Relaxed structures: Fm-3m Ir(111) on P42/nmc HfO2(101)

7 cells of Ir(111) on 2 of HfO2(101), with [12-3] along [010]; the film is strained by +0.9% and −0.6% in the plane and +0.1% along its normal. The learned potential PET-MAD placed the film on the substrate, for up to three pairs of terminations. DFT then relaxed up to 6 Å on each side of the interface, with the rest of the substrate held and the rest of the film rigid, and the same atoms of each slab alone.

The strained slab of Fm-3m Ir(111) alone (Ir42), relaxed in r2SCAN+rVV10:
42
Lattice="-7.1284 0 0 -3.5642 -6.265 0 0 0 24" pbc="T T F"
Ir -6.344 -6.213 6.527
Ir -8.89 -5.318 6.527
Ir -4.307 -4.423 6.527
Ir -6.853 -3.528 6.527
Ir -2.27 -2.634 6.527
Ir -4.816 -1.738 6.527
Ir -7.362 -0.843 6.527
Ir -3.297 -5.622 8.689
Ir -5.843 -4.727 8.689
Ir -8.389 -3.832 8.689
Ir -3.806 -2.937 8.689
Ir -6.352 -2.042 8.689
Ir -1.77 -1.147 8.689
Ir -4.315 -0.252 8.689
Ir -4.827 -5.927 10.892
Ir -7.373 -5.032 10.892
Ir -2.791 -4.137 10.892
Ir -5.337 -3.242 10.892
Ir -7.882 -2.347 10.892
Ir -3.3 -1.452 10.892
Ir -5.846 -0.557 10.892
Ir -6.362 -6.221 13.117
Ir -8.908 -5.326 13.117
Ir -4.325 -4.431 13.117
Ir -6.871 -3.536 13.117
Ir -2.288 -2.641 13.117
Ir -4.834 -1.746 13.117
Ir -7.38 -0.851 13.117
Ir -3.311 -5.627 15.316
Ir -5.857 -4.732 15.316
Ir -8.403 -3.837 15.316
Ir -3.82 -2.942 15.316
Ir -6.366 -2.047 15.316
Ir -1.783 -1.152 15.316
Ir -4.329 -0.257 15.316
Ir -4.843 -5.927 17.476
Ir -7.389 -5.032 17.476
Ir -2.806 -4.137 17.476
Ir -5.352 -3.242 17.476
Ir -7.898 -2.347 17.476
Ir -3.315 -1.452 17.476
Ir -5.861 -0.557 17.476
